Relaxed surfaces of CeLiCa2S3Se (Cmcm)

Miller indices refer to the conventional cell with roughly a = 4.1 Å, b = 13.4 Å, c = 13.9 Å. A slab's termination, or an adsorbate's site, needn't be the most stable one. Unless it was free, the lattice is the bulk crystal's, which may come from another functional.

A (130) slab (32 Ca, 16 Ce, 16 Li, 48 S and 16 Se atoms), relaxed in r2SCAN with the first 52 atoms held:
128
Lattice="8.9605 0 0 0 27.3281 0 0 0 27.7711" pbc="T T F"
S 2.172 1.739 11.892
S 2.172 5.093 11.892
S 2.172 15.403 11.892
S 2.172 18.757 11.892
Ca 8.408 0.806 12.131
Ca 8.408 6.026 12.131
Ca 8.408 14.47 12.131
Ca 8.408 19.69 12.131
Se 5.716 0 12.399
Se 5.716 6.832 12.399
Se 5.716 13.664 12.399
Se 5.716 20.496 12.399
Ca 3.024 7.638 12.668
Ca 3.024 12.858 12.668
Ca 3.024 21.302 12.668
Ca 3.024 26.522 12.668
S 0.301 8.571 12.906
S 0.301 11.925 12.906
S 0.301 22.235 12.906
S 0.301 25.589 12.906
Ce 6.812 10.248 13.439
Ce 6.812 23.912 13.439
S 3.921 10.248 13.486
S 3.921 23.912 13.486
Li 7.181 3.416 13.735
Li 7.181 17.08 13.735
Li 1.54 10.248 14.036
Li 1.54 23.912 14.036
Ce 1.908 3.416 14.332
S 4.8 3.416 14.285
Ce 1.908 17.08 14.332
S 4.8 17.08 14.285
S 8.42 1.739 14.865
S 8.42 5.093 14.865
S 8.42 15.403 14.865
S 8.42 18.757 14.865
Ca 5.696 0.806 15.103
Ca 5.696 6.026 15.103
Ca 5.696 14.47 15.103
Ca 5.696 19.69 15.103
Se 3.004 0 15.372
Se 3.004 6.832 15.372
Se 3.004 13.664 15.372
Se 3.004 20.496 15.372
Ca 0.312 7.638 15.64
Ca 0.312 12.858 15.64
Ca 0.312 21.302 15.64
Ca 0.312 26.522 15.64
S 6.549 8.571 15.879
S 6.549 11.925 15.879
S 6.549 22.235 15.879
S 6.549 25.589 15.879
Li 3.632 3.416 7.93
Li 3.632 17.08 7.93
S 1.303 3.416 8.355
S 1.303 17.081 8.355
Ce 7.421 3.416 8.739
Ce 7.421 17.08 8.739
S 4.835 1.733 8.96
S 4.836 5.098 8.962
S 4.835 15.397 8.96
S 4.836 18.762 8.962
Se 8.298 0.393 9.196
Ca 2.123 0.858 9.217
Ca 2.125 5.973 9.216
Se 8.301 6.445 9.197
Se 8.298 14.057 9.196
Ca 2.123 14.522 9.217
Ca 2.125 19.637 9.216
Se 8.301 20.109 9.197
Ca 5.757 7.602 9.723
Ca 5.757 12.895 9.722
Ca 5.757 21.266 9.723
Ca 5.757 26.559 9.722
S 2.927 8.485 10.003
S 2.923 12.009 10.003
S 2.927 22.15 10.003
S 2.923 25.673 10.003
S 6.727 10.251 10.484
S 6.727 23.915 10.484
Ce 0.703 10.245 10.584
Ce 0.703 23.909 10.584
Li 0.985 3.416 10.771
Li 0.985 17.08 10.771
Li 4.246 10.248 10.916
Li 4.246 23.912 10.916
Ce 4.56 3.412 11.369
S 7.54 3.416 11.447
Ce 4.56 17.076 11.369
S 7.54 17.08 11.447
S 1.181 10.248 16.324
S 1.181 23.912 16.324
Ce 4.161 10.252 16.402
Ce 4.161 23.916 16.402
Li 4.475 3.416 16.855
Li 4.475 17.08 16.855
Li 7.736 10.248 17
Li 7.736 23.912 17
Ce 8.017 3.419 17.187
Ce 8.017 17.083 17.187
S 1.993 3.413 17.287
S 1.993 17.077 17.287
S 5.798 1.655 17.768
S 5.794 5.179 17.768
S 5.798 15.319 17.768
S 5.794 18.843 17.768
Ca 2.964 0.769 18.049
Ca 2.964 6.063 18.048
Ca 2.964 14.433 18.049
Ca 2.964 19.727 18.048
Se 0.42 7.219 18.574
Ca 6.596 7.691 18.555
Ca 6.598 12.806 18.554
Se 0.423 13.271 18.575
Se 0.42 20.883 18.574
Ca 6.596 21.355 18.555
Ca 6.598 26.47 18.554
Se 0.423 26.935 18.575
S 3.884 8.566 18.809
S 3.886 11.931 18.811
S 3.884 22.23 18.809
S 3.886 25.595 18.811
Ce 1.299 10.248 19.032
Ce 1.299 23.912 19.032
S 7.418 10.248 19.416
S 7.418 23.912 19.416
Li 5.089 10.248 19.841
Li 5.089 23.912 19.841

A (023) slab (24 Ca, 12 Ce, 12 Li, 36 S and 12 Se atoms), relaxed in r2SCAN with the first 42 atoms held:
96
Lattice="8.0475 0 0 -1.9998 24.1045 0 0 0 27.2077" pbc="T T F"
Li 0.005 9.022 11.542
Li 4.029 9.022 11.542
S 0.011 18.203 11.482
S 4.035 18.203 11.482
Se 2.02 14.779 11.728
Se 6.044 14.779 11.728
Li 0.011 20.535 11.913
Li 4.035 20.535 11.913
S 0.005 11.354 11.973
S 4.029 11.354 11.973
S 2.017 7.879 12.329
S 6.041 7.879 12.329
S 2.013 4 12.962
S 6.037 4 12.962
Ca 0.001 1.946 13.243
Ca 4.025 1.946 13.243
Ca 0.007 13.746 13.416
Ca 4.031 13.746 13.416
Ce 0.033 6.145 13.522
Ce 4.057 6.145 13.522
Se 2.012 0 13.604
Se 6.036 0 13.604
Ce 1.991 17.959 13.686
Ce 6.015 17.959 13.686
Ca 2.017 10.358 13.791
Ca 6.04 10.358 13.791
Ca 2.023 22.158 13.965
Ca 6.047 22.158 13.965
S 0.011 20.105 14.245
S 4.035 20.105 14.245
S 0.007 16.226 14.879
S 4.03 16.226 14.879
S 2.019 12.75 15.234
S 6.043 12.75 15.234
Li 2.013 3.569 15.294
Li 6.037 3.569 15.294
Se 0.004 9.326 15.48
Se 4.028 9.326 15.48
S 2.013 5.901 15.726
S 6.037 5.901 15.726
Li 2.019 15.082 15.665
Li 6.043 15.082 15.665
Li 2.017 14.494 7.646
Li 6.056 14.496 7.647
S 2.028 16.76 8.31
S 6.041 16.761 8.311
S 0.012 13.235 8.51
S 4.036 13.223 8.498
Se 4.034 21.123 8.484
S 0.002 9.481 9.176
S 4.025 9.479 9.176
Ca 2.015 7.595 9.478
Ca 6.038 7.595 9.478
Ca 2.172 19.019 9.566
Ca 5.896 19.02 9.567
Se 0.001 5.504 9.78
Se 4.031 5.504 9.783
Ce 2.035 11.72 9.861
Ce 6.061 11.721 9.861
Ca 4.034 15.726 9.883
Ca 0.01 15.778 9.892
Ca 2.015 3.635 10.216
Ca 6.039 3.614 10.223
Ce 4.036 23.327 10.225
S -0.015 1.444 10.353
S 4.041 1.444 10.354
Ce 0.013 23.664 10.642
S 1.928 21.711 11.242
S 6.143 21.711 11.241
S 0.096 2.393 15.966
S 3.928 2.393 15.967
Ce 2.011 0.441 16.567
S 2.039 22.661 16.854
S 6.03 22.661 16.854
Ce 6.035 0.777 16.983
Ca 0.009 20.47 16.991
Ca 4.033 20.49 16.985
Ca 2.014 8.326 17.316
Ca 6.038 8.379 17.324
Ce -0.011 12.385 17.347
Ce 4.01 12.384 17.347
Se 2.024 18.601 17.427
Se 6.041 18.601 17.425
Ca -0.148 5.085 17.641
Ca 4.175 5.086 17.642
Ca 0.009 16.51 17.729
Ca 4.033 16.509 17.73
S 2.022 14.624 18.032
S 6.046 14.626 18.031
Se 6.036 2.981 18.724
S 2.012 10.871 18.697
S 6.036 10.882 18.71
S -0.004 7.344 18.897
S 4.03 7.345 18.898
Li 0.006 9.61 19.562
Li 4.017 9.61 19.562

A (135) slab (24 Ca, 12 Ce, 12 Li, 36 S and 12 Se atoms), relaxed in r2SCAN with the first 41 atoms held:
96
Lattice="8.9605 0 0 4.3604 20.1886 0 0 0 29.2612" pbc="T T F"
Ca 8.449 10.837 12.025
S 4.06 1.898 12.23
Li 9.069 4.389 12.218
S 5.725 11.644 12.55
Se 5.716 19.095 12.619
S 10.308 6.356 12.688
Li 6.964 13.611 13.02
S 11.973 16.103 13.007
Ca 7.584 7.163 13.213
Ce 3.276 13.171 13.424
S 9.345 13.206 13.392
Ca 8.408 19.442 13.394
Se 4.892 7.906 13.625
Ce 6.509 2.641 13.825
S 9.4 2.606 13.857
Ca 5.737 16.559 13.856
Ca 2.2 8.649 14.036
Li 2.821 2.201 14.23
S 11.132 19.898 14.242
S 8.437 9.456 14.562
Se 8.429 16.906 14.631
S 4.06 4.168 14.7
Li 9.676 11.423 15.031
S 5.725 13.915 15.019
Ca 1.336 4.975 15.225
S 3.097 11.018 15.404
Ce 5.988 10.983 15.436
Ca 11.121 17.254 15.405
Se 7.604 5.718 15.636
Ce 0.26 0.453 15.837
S 3.152 0.418 15.869
Ca 8.449 14.371 15.868
Ca 4.912 6.461 16.048
Li 5.533 0.013 16.241
S 4.884 17.71 16.254
S 2.189 7.268 16.573
Se 11.141 14.718 16.642
S 6.772 1.98 16.711
Li 3.428 9.235 17.043
S 8.437 11.727 17.031
Ca 4.048 2.787 17.237
S 10.261 9.129 8.029
Li 3.584 8.635 8.119
S 7.78 6.472 8.208
Ce 7.556 9.417 8.265
S 4.885 10.584 8.653
Se 4.743 3.315 8.899
Ca 11.119 11.474 9.233
Ca 7.504 3.816 9.31
Se 8.333 12.116 9.362
S 3.877 7.025 9.829
Ca 5.062 0.768 9.938
Ce 9.972 6.953 9.878
Li 6.265 6.611 9.989
Ca 5.699 12.89 10.044
S 1.25 4.036 10.149
S 11.945 13.863 10.501
Se 7.677 1.16 10.593
S 7.557 8.549 10.862
S 9.477 18.242 10.957
Li 4.346 15.628 11.072
Ca 4.786 9.312 11.201
Ce 3.833 4.659 11.349
Ca 1.317 1.545 11.424
S 6.641 15.254 11.409
Ce 9.47 15.523 11.6
S 6.713 4.803 11.861
Se 2.268 10.453 11.869
Ca 11.973 18.841 11.896
Ce 8.679 8.52 17.282
Ca 4.85 14.991 17.344
Ce 7.433 18.285 17.53
S 5.777 8.903 17.598
Se 1.406 3.637 17.721
Ca 11.201 12.088 17.766
S 10.221 18.568 17.892
Ca 7.656 4.324 18.082
Li 12.537 18.245 18.179
S 7.359 15.545 18.314
S 4.931 5.082 18.46
S 4.892 20.054 18.738
S 10.918 9.592 19.005
Se 4.75 12.525 19.141
Ca 7.409 13.062 19.142
Ca 6.782 0.756 19.204
Ce 2.378 6.444 19.344
Li 6.111 7.057 19.298
S 8.497 6.704 19.461
Ca 4.458 9.726 19.948
Se 4.148 1.535 19.965
Ca 1.356 2.18 20.107
S 7.562 3.068 20.662
Ce 4.903 4.16 21.029
S 4.546 7.256 21.05
Li 8.853 4.999 21.155
S 2.184 4.499 21.412

A (134) slab (40 Ca, 20 Ce, 20 Li, 60 S and 20 Se atoms), relaxed in r2SCAN with the first 60 atoms held:
160
Lattice="8.9605 0 0 -3.776 36.2251 0 0 0 27.4658" pbc="T T F"
Ca 2.2 8.865 11.817
Ca 0.312 26.977 11.817
S -0.523 9.725 12.25
S 5.725 14.207 12.209
Ca 2.16 17.569 12.222
S -2.411 27.838 12.25
S 3.837 32.319 12.209
Ca 0.272 35.681 12.222
S 0.44 2.839 12.31
Ce 6.509 2.87 12.275
S -1.448 20.952 12.31
Ce 4.621 20.983 12.275
Li 0.715 11.732 12.498
Li -1.173 29.845 12.498
Li 2.821 2.478 12.726
Li 0.933 20.591 12.726
Ce 5.988 11.34 12.949
S 3.097 11.371 12.913
S 1.209 29.484 12.913
Ce 4.1 29.453 12.949
S 6.772 0.003 13.014
S 4.06 4.485 12.974
Ca -0.512 14.754 13.002
S 4.884 18.116 13.014
S 2.172 22.598 12.974
Ca -2.4 32.867 13.002
Ca 1.336 5.346 13.406
Ca -0.552 23.458 13.406
Se 7.604 6.13 13.733
Se 2.18 15.186 13.733
Se 5.716 24.242 13.733
Se 0.292 33.298 13.733
Ca 4.912 6.914 14.059
Ca 3.024 25.026 14.059
Ce 0.26 0.919 14.517
S 2.189 7.774 14.492
S -0.523 12.256 14.451
Ca 4.872 15.618 14.464
Ce -1.628 19.032 14.517
S 0.301 25.887 14.492
S -2.411 30.368 14.451
Ca 2.984 33.73 14.464
S 3.152 0.888 14.553
S 1.264 19.001 14.553
Li 3.428 9.781 14.74
Li 1.54 27.894 14.74
Li 5.533 0.527 14.968
Li 3.645 18.639 14.968
S 6.772 2.534 15.216
Ce -0.26 9.389 15.191
S 5.809 9.42 15.155
Ca 2.2 12.803 15.244
S 4.884 20.647 15.216
Ce -2.148 27.501 15.191
S 3.921 27.533 15.155
Ca 0.312 30.916 15.244
S -1.365 16.165 15.257
S -3.253 34.277 15.257
Ca 4.048 3.395 15.649
Ca 2.16 21.507 15.649
S 4.047 6.71 7.904
S 2.159 24.822 7.904
Li 6.332 6.211 8.211
Ce 1.325 7.049 8.219
Li 4.444 24.324 8.211
Ce -0.563 25.162 8.219
S 7.624 8.2 8.47
S 5.736 26.313 8.47
S 1.651 4.064 8.56
S -0.237 22.176 8.56
Ca 5.161 0.366 8.764
Ca 3.273 18.479 8.764
Ca 4.878 9.159 8.913
Ca 2.99 27.271 8.913
Se 2.088 9.812 8.988
Se 0.2 27.925 8.988
Se 7.706 0.969 9.088
Se 5.818 19.082 9.088
Ca -0.542 10.667 9.632
Ca -2.43 28.78 9.632
S 3.234 16.084 9.938
S 1.346 34.197 9.938
Ca 1.288 1.616 9.981
S 5.699 11.634 9.983
Ca -0.6 19.728 9.981
S 3.811 29.746 9.983
S 6.632 4.74 10.101
Ce 3.807 4.968 10.143
S 4.744 22.852 10.101
Ce 1.919 23.08 10.143
Li 0.052 4.421 10.265
Li -1.836 22.533 10.265
Li 7.03 13.472 10.351
Li 5.142 31.585 10.351
S 4.062 1.893 10.687
S 0.384 13.187 10.689
S 2.174 20.006 10.687
S -1.504 31.299 10.689
Ca 5.774 16.818 10.823
Ca 3.886 34.931 10.823
S 1.299 6.465 10.894
S -0.589 24.578 10.894
Ce 3.206 13.47 10.95
Ce 1.318 31.583 10.95
Ca 7.523 7.239 11.166
Ca 5.635 25.351 11.166
Se 4.869 8.111 11.511
Se 2.981 26.224 11.511
Se -0.585 17.327 11.679
Se -2.473 35.44 11.679
Se 4.945 13.045 15.787
Se 3.057 31.157 15.787
Se 1.38 4.148 15.954
Se -0.508 22.261 15.954
Ca 7.686 5.021 16.3
Ca 5.798 23.133 16.3
Ce 1.155 16.902 16.516
Ce -0.733 35.014 16.516
S 4.95 5.794 16.572
Ca -1.413 13.554 16.643
S 3.062 23.906 16.572
Ca -3.301 31.666 16.643
S 2.187 10.366 16.779
S 3.976 17.185 16.777
S 0.299 28.479 16.779
S 2.088 35.297 16.777
Li 6.291 16.899 17.115
Li 4.403 35.012 17.115
Li 6.196 7.838 17.201
Li 4.308 25.951 17.201
Ce 2.441 7.291 17.323
Ce 0.553 25.404 17.323
S -0.384 7.519 17.364
S -2.272 25.632 17.364
S 0.549 0.625 17.483
Ca 4.961 10.644 17.484
S 1.127 14.287 17.528
S -1.339 18.738 17.483
Ca 3.073 28.756 17.484
S -0.761 32.4 17.528
Ca 6.791 1.592 17.834
Ca 4.903 19.705 17.834
Se 7.503 11.29 18.378
Se 5.615 29.402 18.378
Se 4.161 2.447 18.477
Se 2.273 20.56 18.477
Ca 1.37 3.1 18.553
Ca -0.518 21.213 18.553
Ca 1.088 11.893 18.702
Ca -0.8 30.006 18.702
S 4.597 8.196 18.905
S 2.709 26.308 18.905
S 7.584 4.059 18.996
S 5.696 22.172 18.996
Ce 4.924 5.21 19.247
Ce 3.036 23.323 19.247
Li -0.084 6.048 19.255
Li -1.972 24.16 19.255
S 2.201 5.55 19.562
S 0.313 23.662 19.562

A (131) slab (16 Ca, 8 Ce, 8 Li, 24 S and 8 Se atoms, net moment 0.1 μB), relaxed in r2SCAN with the first 26 atoms held:
64
Lattice="8.9605 0 0 -2.7121 13.9836 0 0 0 27.484" pbc="T T F"
Ca 6.8 5.309 11.477
Se 0.532 4.465 11.568
S 5.948 2.658 11.694
Ca 3.224 3.62 11.659
S 2.328 0.896 11.904
Ce 8.396 0.906 11.857
S 4.077 9.549 12.155
Li 4.709 0.779 12.441
Ca 6.8 10.41 12.587
Se 0.532 11.141 13.02
Ca 3.224 11.871 13.454
Li -0.933 7.519 13.599
S 5.948 12.732 13.885
S 1.448 7.402 14.136
Ce 4.34 7.392 14.183
S 6.789 5.64 14.347
Ca 0.552 4.677 14.381
Se 3.244 3.833 14.472
S -0.301 2.026 14.598
Ca 5.936 2.988 14.563
Ce 2.148 0.274 14.762
S 5.04 0.264 14.808
S 6.789 8.917 15.06
Li 7.421 0.147 15.346
Ca 0.552 9.778 15.491
Se 3.244 10.509 15.925
Li 2.652 8.695 7.927
S 5.017 8.577 8.326
Se 6.681 4.857 8.483
S 1.332 6.874 8.512
Ca 4.033 5.897 8.62
Ce -1.08 8.919 8.739
S 3.234 3.172 8.776
Ca 0.494 4.227 8.792
S 8.568 1.545 9.057
Ce 5.899 2.123 9.056
S 1.463 10.199 9.238
Li 1.864 1.447 9.573
Ca 4.138 10.952 9.722
Se -2.035 11.528 9.77
Ca 0.541 12.406 10.615
Li 5.267 8.125 10.684
S 3.208 13.388 10.766
Ce 1.689 7.931 11.348
S -1.283 7.997 11.265
S 4.086 6.231 11.365
Li 1.77 6.805 16.544
Ca 5.922 11.116 16.555
S -0.408 12.021 16.804
S 4.115 6.802 16.873
S 0.592 4.913 17.131
Ce 7.052 6.678 17.157
Ca 3.3 4.067 17.27
S 2.431 1.388 17.405
Ca -0.339 2.404 17.407
Se 6.106 3.693 17.496
Ce 2.243 13.088 17.566
S 5.044 13.654 17.64
S 0.576 8.27 17.819
Li -1.599 13.618 18.077
Ca 3.239 9.088 18.422
Se 6.072 9.221 18.819
Ca -0.337 10.325 19.13
S 2.083 11.39 19.596

A (132) slab (32 Ca, 16 Ce, 16 Li, 48 S and 16 Se atoms), relaxed in r2SCAN with the first 60 atoms held:
128
Lattice="8.9605 0 0 -1.888 29.8024 0 0 0 26.0739" pbc="T T F"
Ca 1.376 10.119 11.107
Ca 4.912 25.02 11.107
S 3.152 14.636 11.308
Ce 0.26 14.654 11.264
S 6.688 29.537 11.308
Ce 3.796 29.556 11.264
S 3.236 1.504 11.445
S 6.772 16.405 11.445
Li 2.603 7.086 11.536
Li 6.14 21.987 11.536
Ca 0.512 2.454 11.599
Ca 4.048 17.356 11.599
Se 6.78 3.3 11.674
Ca 4.088 4.146 11.75
Se 4.068 10.751 11.674
Se 1.356 18.202 11.674
Ca 7.625 19.047 11.75
Se -1.356 25.652 11.674
Li 5.533 14.416 11.812
Li 0.109 29.317 11.812
S 1.365 5.097 11.903
S 4.901 19.998 11.903
S 4.985 6.866 12.04
S -0.44 21.768 12.04
Ce 7.876 6.847 12.084
Ce 2.452 21.749 12.084
Ca 6.76 11.383 12.242
Ca 1.336 26.284 12.242
S 0.523 12.143 12.833
S 4.06 27.044 12.833
S 1.365 8.173 13.241
S 4.901 23.074 13.241
Ca 4.088 8.933 13.832
Ca -1.336 23.835 13.832
S 5.864 13.45 14.034
Ce 2.972 13.469 13.99
S 0.44 28.351 14.034
Ce 6.509 28.37 13.99
S 5.948 0.318 14.171
S 0.523 15.219 14.171
Ca 3.224 1.269 14.324
Li 5.315 5.9 14.261
Ca 6.76 16.17 14.324
Li -0.109 20.801 14.261
Se 0.532 2.115 14.4
Se 6.78 9.565 14.4
Se 4.068 17.016 14.4
Se 1.356 24.466 14.4
Ca 6.8 2.96 14.475
Li -0.715 13.23 14.538
Ca 1.376 17.862 14.475
Li 2.821 28.131 14.538
S 4.077 3.911 14.629
S 7.613 18.812 14.629
Ce 1.628 5.662 14.809
S 7.697 5.681 14.766
S 2.272 20.582 14.766
Ce 5.164 20.563 14.809
Ca 0.512 10.197 14.967
Ca 4.048 25.098 14.967
S 5.271 10.456 7.828
S -0.154 25.357 7.828
Ca 7.652 11.456 8.547
Ca 2.228 26.357 8.547
S 5.801 1.019 8.661
Ce 3.155 1.534 8.74
S 0.483 2.584 8.719
S 0.377 15.92 8.661
Ce 6.691 16.435 8.74
S 4.019 17.485 8.719
Se 3.943 4.319 8.77
Se 7.479 19.22 8.77
Ca 6.727 3.641 8.902
Li -0.047 8.155 8.941
Ca 1.302 18.542 8.902
Li 3.489 23.056 8.941
Li 8.061 0.662 9.084
Ca 1.306 5.297 9.118
Se 1.25 12.318 9.121
Li 2.637 15.563 9.084
Ca 4.842 20.198 9.118
Se 4.787 27.22 9.121
S 7.594 6.277 9.199
S 2.17 21.178 9.199
S 2.252 7.958 9.371
Ca 4.031 12.374 9.419
S 5.788 22.859 9.371
Ca -1.394 27.275 9.419
Ce 5.079 8.392 9.527
Ce -0.346 23.293 9.527
S 6.615 13.464 9.958
S 1.191 28.365 9.958
S 7.679 9.423 10.526
S 2.254 24.324 10.526
S 3.17 10.893 15.548
S 6.706 25.795 15.548
S 4.233 6.852 16.116
S -1.191 21.753 16.116
Ce 5.77 11.924 16.546
Ce 0.346 26.825 16.546
Ca 6.818 7.942 16.655
S -0.364 12.358 16.703
Ca 1.394 22.843 16.655
S 3.173 27.259 16.703
S 3.254 14.039 16.874
S 6.79 28.94 16.874
Ca 6.006 0.118 16.956
Li 8.212 4.753 16.99
Se 0.638 7.998 16.953
Ca 0.582 15.02 16.956
Li 2.788 19.654 16.99
Se 4.174 22.899 16.953
Li 1.935 12.161 17.133
Li 5.472 27.062 17.133
Ca 0.586 1.774 17.172
Ca 4.122 16.675 17.172
Se 3.369 1.096 17.303
Ce 4.157 3.881 17.334
Se 6.905 15.997 17.303
Ce 7.693 18.782 17.334
S 6.829 2.831 17.355
S 1.511 4.396 17.413
S 1.405 17.732 17.355
S 5.048 19.297 17.413
Ca 3.196 8.86 17.527
Ca 6.732 23.761 17.527
S 5.578 9.86 18.246
S 0.154 24.761 18.246

A (135) slab (24 Ca, 12 Ce, 12 Li, 36 S and 12 Se atoms), relaxed in r2SCAN with the first 45 atoms held:
96
Lattice="8.9605 0 0 4.3604 20.1886 0 0 0 29.6928" pbc="T T F"
Se 2.18 10.094 12.045
Ce 3.796 4.829 12.245
S 6.688 4.794 12.277
Ca 11.985 18.747 12.276
Ca 8.449 10.837 12.456
Li 9.069 4.389 12.65
S 4.06 1.898 12.662
S 5.725 11.644 12.982
S 10.308 6.356 13.119
Se 5.716 19.095 13.05
S 11.973 16.103 13.439
Li 6.964 13.611 13.451
Ca 7.584 7.163 13.645
S 9.345 13.206 13.824
Ca 8.408 19.442 13.825
Ce 3.276 13.171 13.856
Se 4.892 7.906 14.056
Ce 6.509 2.641 14.257
S 9.4 2.606 14.289
Ca 5.737 16.559 14.287
Ca 2.2 8.649 14.468
Li 2.821 2.201 14.661
S 11.132 19.898 14.674
S 8.437 9.456 14.993
S 4.06 4.168 15.131
Se 8.429 16.906 15.062
Li 9.676 11.423 15.463
S 5.725 13.915 15.451
Ca 1.336 4.975 15.657
S 3.097 11.018 15.835
Ca 11.121 17.254 15.837
Ce 5.988 10.983 15.868
Se 7.604 5.718 16.068
S 3.152 0.418 16.301
Ce 0.26 0.453 16.269
Ca 8.449 14.371 16.299
Ca 4.912 6.461 16.48
Li 5.533 0.013 16.673
S 4.884 17.71 16.685
S 2.189 7.268 17.005
S 6.772 1.98 17.143
Se 11.141 14.718 17.074
Li 3.428 9.235 17.475
S 8.437 11.727 17.463
Ca 4.048 2.787 17.668
Ca 5.006 5.537 8.05
S 10.208 9.01 8.321
S 7.513 6.32 8.57
Li 3.489 8.774 8.721
Ce 7.52 9.516 8.682
Se 4.965 3.033 8.858
S 4.884 10.571 9.039
Ca 11.104 11.485 9.625
Se 8.313 12.065 9.705
Ca 7.631 3.667 9.822
S 3.96 6.914 10.132
Ca 5.09 0.689 10.39
Ce 9.986 7.006 10.369
Ca 5.694 12.913 10.507
S 1.347 4.107 10.588
Li 6.366 6.595 10.642
Se 7.751 1.059 10.888
S 3.047 13.74 10.916
S 7.577 8.528 11.232
S 9.457 18.292 11.35
Li 4.297 15.569 11.512
Ca 4.84 9.355 11.673
S 6.61 15.244 11.801
Ca 1.322 1.507 11.921
Ce 9.346 15.672 12.297
Ce 8.734 8.791 17.817
Se 1.313 3.364 17.937
S 5.817 8.785 17.898
Ca 4.951 14.841 17.891
Ce 7.369 18.296 18.117
Ca 11.098 12.135 18.295
S 10.232 18.595 18.296
Ca 7.676 4.331 18.509
S 7.379 15.74 18.601
Li 12.527 18.192 18.615
S 4.907 5.091 18.843
Se 4.897 12.238 18.952
S 4.865 20.037 19.188
S 2.061 9.544 19.489
Ca 6.776 0.73 19.647
Li 6.163 7.048 19.654
Ce 2.432 6.626 19.812
S 8.544 6.73 19.828
Ca 4.664 9.82 20.276
Se 4.146 1.571 20.373
Ca 1.348 2.188 20.492
S 7.571 3.103 21.057
Ce 4.907 4.219 21.433
S 4.648 7.274 21.442
Li 8.86 5.058 21.54
S 2.189 4.551 21.732

A (133) slab (24 Ca, 12 Ce, 12 Li, 36 S and 12 Se atoms, net moment 0.1 μB), relaxed in r2SCAN with the first 44 atoms held:
96
Lattice="8.9605 0 0 0.8241 16.3163 0 0 0 30.9321" pbc="T T F"
S 8.521 8.364 12.232
Ce 2.452 8.338 12.272
Se 7.604 12.255 12.52
S 6.688 16.146 12.808
Ce 3.796 16.172 12.768
S 0.523 1.552 13.239
Ca 1.336 12.783 13.185
Li 9.069 15.846 13.269
Ca 6.76 2.463 13.549
S 4.901 9.452 13.635
Se 4.068 3.285 13.765
S 4.06 13.434 13.895
Ca 1.376 4.106 13.981
S 7.613 5.018 14.291
Li 8.852 7.04 14.261
Ca 7.625 10.103 14.344
S 2.272 6.74 14.722
Ce 5.164 6.714 14.761
Se 1.356 10.631 15.009
Ce 6.509 14.548 15.258
S 9.4 14.522 15.297
Ca 4.048 11.159 15.675
S 4.06 16.243 15.728
Li 2.821 14.221 15.758
Ca 0.512 0.839 16.038
S 7.613 7.827 16.124
Se 6.78 1.66 16.254
S 6.772 11.81 16.384
Ca 4.088 2.482 16.47
S 1.365 3.394 16.78
Li 2.603 5.416 16.75
Ca 1.376 8.478 16.834
S 4.985 5.115 17.211
Ce 7.876 5.089 17.251
Se 4.068 9.006 17.499
Ce 9.221 12.923 17.747
S 3.152 12.898 17.787
Ca 6.76 9.534 18.164
Li 5.533 12.597 18.247
S 6.772 14.619 18.218
Ca 4.048 15.531 18.528
S 1.365 6.203 18.613
Se 0.532 0.036 18.743
S 0.523 10.185 18.874
S 0.497 3.072 7.992
Ce 6.735 3.433 8.191
Li 2.777 2.615 8.299
S 4.087 4.612 8.284
Se 7.505 6.256 8.539
Ca 1.35 5.648 8.605
S 8.841 12.559 8.653
S 7.047 0.602 8.867
Ca 4.889 7.228 9.083
S 2.228 8.196 9.357
Li 3.496 10.102 9.385
Ca 2.243 13.461 9.519
S 5.802 9.853 9.789
Ce 8.591 10.356 10.086
Se 4.78 14.243 10.26
Ca 7.612 14.44 10.326
S 3.021 1.495 10.398
Ce 0.214 1.597 10.383
Li 5.393 0.97 10.527
S 6.734 3.239 10.922
Ca 3.98 4.04 11.064
S 2.276 11.127 11.162
Se 1.365 5.084 11.364
Ca 7.618 5.8 11.436
S 1.289 15.086 11.41
S 4.91 6.601 11.848
Li 6.107 8.649 11.785
Ca 4.939 11.81 11.751
Ca 6.826 0.851 18.926
S 4.091 1.77 19.198
Li 5.308 3.822 19.29
Ca 4.067 6.858 19.342
Ce 1.584 3.309 19.636
Se 6.854 7.192 19.733
S 7.684 3.444 19.81
Ce 3.116 10.962 19.909
S 5.905 11.373 20.245
Ca 0.486 7.835 20.597
Li 8.213 11.149 20.618
S 9.501 13.036 20.737
Ca 6.836 13.962 20.917
S 4.198 4.548 21.394
S 3.034 8.538 21.405
Ca 1.407 15.558 21.427
Se 4.186 14.88 21.463
Ca 6.881 5.29 21.644
S 6.814 0.226 21.797
Li 8.185 2.103 21.767
Ce 4.16 1.282 21.898
S 1.49 1.862 22.123
Se 9.145 6.085 22.947
Ca 2.841 6.35 22.887
